Relaxed surfaces of SrGe2 (Pnma)

Miller indices refer to the conventional cell with roughly a = 8.7 Å, b = 6.5 Å, c = 11.2 Å. A slab's termination, or an adsorbate's site, needn't be the most stable one. Unless it was free, the lattice is the bulk crystal's, which may come from another functional.

A (102) slab (48 Ge and 24 Sr atoms), relaxed in r2SCAN+rVV10:
72
Lattice="6.5515 0 0 0 20.6908 0 0 0 29.1898" pbc="T T F"
Ge 1.638 7.535 7.959
Sr 1.638 4.331 8.081
Sr 1.638 10.743 8.332
Ge 4.914 16.413 8.436
Ge 4.914 18.961 8.458
Sr 1.638 19.604 8.688
Ge 4.914 10.749 9.153
Ge 0.335 1.768 9.437
Ge 2.941 1.768 9.437
Sr 1.638 15.303 9.51
Ge 3.667 12.866 9.788
Ge 6.16 12.866 9.788
Ge 0.336 6.441 9.867
Ge 2.94 6.441 9.867
Ge 3.677 17.681 10.323
Ge 6.151 17.681 10.323
Ge 1.638 8.489 10.405
Sr 4.914 4.071 10.625
Ge 1.638 3.139 11.191
Ge 1.638 0.625 11.309
Sr 4.914 8.368 11.49
Sr 4.914 20.574 11.476
Ge 4.914 11.583 11.6
Sr 4.914 15.013 12.031
Sr 1.638 11.707 12.364
Ge 1.638 15.098 12.74
Sr 1.638 18.315 12.804
Sr 1.638 6.067 12.989
Ge 4.914 5.523 13.378
Ge 4.914 2.927 13.56
Ge 0.368 9.003 13.966
Ge 2.908 9.003 13.966
Ge 4.914 18.026 14.054
Sr 1.638 1.985 14.249
Ge 0.37 13.895 14.566
Ge 2.906 13.895 14.566
Ge 3.646 20.163 14.624
Ge 6.181 20.163 14.624
Sr 4.914 11.383 14.941
Ge 1.638 16.033 15.135
Ge 3.644 4.365 15.224
Ge 6.184 4.365 15.224
Ge 1.638 10.441 15.63
Ge 1.638 7.845 15.812
Sr 4.914 7.301 16.201
Sr 4.914 15.744 16.386
Ge 4.914 18.961 16.45
Sr 4.914 1.661 16.826
Sr 1.638 19.046 17.159
Ge 1.638 1.785 17.59
Sr 1.638 4.999 17.7
Sr 1.638 13.485 17.714
Ge 4.914 12.743 17.88
Ge 4.914 10.228 17.999
Sr 1.638 9.297 18.564
Ge 4.914 4.879 18.785
Ge 0.401 16.377 18.866
Ge 2.875 16.377 18.866
Ge 3.612 6.927 19.323
Ge 6.216 6.927 19.323
Ge 0.391 0.502 19.402
Ge 2.885 0.502 19.402
Sr 4.914 18.756 19.68
Ge 3.61 11.6 19.753
Ge 6.217 11.6 19.753
Ge 1.638 2.619 20.037
Sr 4.914 14.454 20.502
Ge 1.638 15.098 20.731
Ge 1.638 17.646 20.754
Sr 4.914 2.625 20.858
Sr 4.914 9.037 21.108
Ge 4.914 5.833 21.231

A (101) slab (32 Ge and 16 Sr atoms), relaxed in r2SCAN+rVV10:
48
Lattice="6.5515 0 0 0 14.1715 0 0 0 29.5107" pbc="T T F"
Ge 4.914 12.42 7.81
Ge 4.914 3.96 8.645
Ge 3.65 0.057 8.954
Ge 6.178 0.057 8.954
Sr 1.638 2.448 9.269
Sr 4.914 9.653 9.275
Ge 4.914 6.379 9.448
Sr 1.638 6.845 10.021
Ge 4.914 12.602 10.437
Ge 3.679 4.586 10.842
Ge 6.149 4.586 10.842
Sr 1.638 12.596 10.924
Sr 4.914 1.466 11.649
Ge 0.366 9.397 11.634
Ge 2.909 9.397 11.634
Ge 1.638 1.434 12.419
Sr 4.914 6.932 12.921
Ge 1.638 7.702 13.037
Sr 4.914 11.408 13.319
Sr 1.638 4.42 13.471
Ge 1.638 10.214 13.666
Ge 0.37 13.889 13.758
Ge 2.906 13.889 13.758
Ge 4.914 3.8 14.508
Ge 1.638 1.546 15.003
Ge 3.646 5.629 15.753
Ge 6.182 5.629 15.753
Ge 4.914 9.303 15.845
Sr 4.914 0.926 16.04
Sr 1.638 8.109 16.192
Ge 4.914 11.816 16.474
Sr 1.638 12.586 16.589
Ge 4.914 3.912 17.092
Sr 1.638 3.879 17.862
Ge 3.642 10.12 17.877
Ge 6.185 10.12 17.877
Sr 4.914 6.922 18.586
Ge 0.403 0.76 18.669
Ge 2.873 0.76 18.669
Ge 1.638 6.915 19.074
Sr 4.914 12.672 19.49
Ge 1.638 13.138 20.062
Sr 4.914 2.898 20.242
Sr 1.638 9.864 20.236
Ge 0.374 5.289 20.557
Ge 2.902 5.289 20.557
Ge 1.638 1.386 20.866
Ge 1.638 7.097 21.701

A (011) slab (32 Ge and 16 Sr atoms), relaxed in r2SCAN+rVV10:
48
Lattice="8.7039 0 0 0 12.9613 0 0 0 26.1009" pbc="T T F"
Sr 4.298 0.626 8.09
Sr 0.054 7.106 8.09
Ge 1.579 2.066 8.478
Ge 1.634 4.557 8.522
Ge 2.773 8.546 8.478
Ge 2.718 11.038 8.522
Ge 3.744 3.48 9.173
Ge 0.608 9.961 9.173
Sr 7.429 3.41 9.585
Sr 5.627 9.89 9.585
Ge 6.972 0.032 9.656
Ge 6.084 6.512 9.656
Ge 1.749 3.24 10.742
Ge 2.603 9.72 10.742
Sr 3.039 6.378 11
Sr 1.313 12.858 11
Ge 8.163 6.426 11.217
Ge 4.893 12.907 11.217
Ge 6.98 1.261 11.909
Ge 6.028 5.25 11.871
Ge 6.076 7.742 11.909
Ge 7.028 11.73 11.871
Sr 4.228 2.724 12.701
Sr 0.123 9.204 12.701
Sr 8.58 3.757 13.4
Sr 4.475 10.238 13.4
Ge 1.676 1.231 14.23
Ge 2.628 5.22 14.192
Ge 2.676 7.712 14.23
Ge 1.724 11.7 14.192
Ge 3.811 0.054 14.884
Ge 0.541 6.535 14.884
Sr 7.391 0.103 15.101
Sr 5.665 6.583 15.101
Ge 6.101 3.241 15.359
Ge 6.955 9.722 15.359
Ge 2.62 6.449 16.445
Ge 1.732 12.93 16.445
Sr 3.077 3.071 16.516
Sr 1.275 9.552 16.516
Ge 8.096 3 16.928
Ge 4.96 9.481 16.928
Ge 5.986 1.923 17.579
Ge 5.931 4.415 17.623
Ge 7.07 8.404 17.579
Ge 7.125 10.896 17.623
Sr 8.65 5.855 18.011
Sr 4.406 12.336 18.011

A (122) slab (64 Ge and 32 Sr atoms), relaxed in r2SCAN+rVV10:
96
Lattice="12.9613 0 0 -3.3116 18.3027 0 0 0 28.3441" pbc="T T F"
Sr 3.696 16.56 8.081
Ge 6.515 1.383 8.552
Sr 10.019 1.154 8.773
Ge -1.311 15.231 8.99
Ge 1.177 15.172 9.021
Ge 0.112 0.552 9.102
Sr 0.066 18.242 9.14
Ge 6.594 16.31 9.218
Ge 5.161 14.11 9.325
Ge 7.662 14.124 9.366
Sr 10.226 12.522 9.456
Ge -0.135 2.991 9.763
Ge 0.094 13.429 10.363
Ge 5.25 2.243 10.576
Ge 7.729 2.194 10.667
Ge 3.117 18.259 10.736
Sr 3.737 8.505 10.875
Ge 1.268 1.342 11.209
Ge -0.116 15.827 11.173
Sr 9.474 16.345 11.211
Ge 11.795 1.177 11.307
Sr 6.561 11.769 11.345
Sr 2.663 4.16 11.369
Ge 6.344 15.032 11.397
Ge 3.163 11.487 11.55
Sr 10.31 4.144 11.782
Ge -1.257 7.099 11.777
Ge 1.238 7.061 11.824
Ge 9.668 10.555 11.84
Sr 3.022 14.763 11.809
Ge 5.279 6.034 11.856
Ge 6.649 8.309 11.937
Sr 0.066 10.182 11.908
Ge 7.748 6.1 12.026
Sr 5.828 18.046 12.455
Ge 9.563 13.022 12.617
Sr 3.832 0.229 13.017
Ge 0.018 5.317 13.166
Sr 6.583 3.501 13.589
Ge 1.926 12.239 13.641
Ge 3.088 9.996 13.675
Ge 4.42 12.185 13.671
Sr -0.631 14.157 13.837
Ge 6.279 6.893 14.027
Ge -0.012 7.706 13.961
Sr 9.516 8.063 13.981
Ge 8.398 11.211 13.962
Ge 10.881 11.295 13.978
Ge 3.371 3.131 14.317
Sr 0.134 1.961 14.364
Ge 9.662 2.319 14.383
Ge 8.418 17.033 14.366
Ge -2.06 17.116 14.382
Sr 6.97 14.17 14.507
Ge 6.562 0.028 14.669
Ge 1.918 16.142 14.673
Ge 4.412 16.088 14.703
Sr 3.067 6.523 14.755
Ge 9.632 4.708 15.178
Sr 5.817 9.796 15.327
Ge 9.737 15.306 15.728
Sr 0.51 10.281 15.889
Ge 1.902 3.924 16.318
Ge 3.001 1.715 16.407
Sr 6.272 18.145 16.436
Ge 8.412 2.963 16.52
Ge 4.371 3.99 16.488
Sr 3.317 13.564 16.535
Ge 9.631 17.772 16.504
Ge 10.906 2.925 16.567
Sr -0.66 5.88 16.562
Ge 3.175 16.84 16.794
Ge -0.006 13.295 16.947
Sr 6.986 5.865 16.975
Ge 10.817 8.847 17.037
Sr -0.223 16.558 17
Ge 8.382 8.682 17.135
Sr 9.825 11.982 17.134
Ge 6.454 12.5 17.171
Sr 5.913 1.519 17.469
Ge 3.221 10.068 17.608
Ge 1.921 7.83 17.677
Ge 4.4 7.781 17.768
Ge 6.244 14.898 17.981
Ge 9.784 7.033 18.581
Sr 9.074 15.805 18.888
Ge -1.324 14.203 18.979
Ge 1.177 14.218 19.019
Ge -0.256 12.017 19.126
Ge 9.537 9.473 19.242
Sr 6.272 10.085 19.204
Ge 5.161 13.155 19.323
Ge 7.65 13.096 19.354
Sr -0.369 8.87 19.571
Ge 3.135 8.642 19.792
Sr 2.642 11.767 20.263
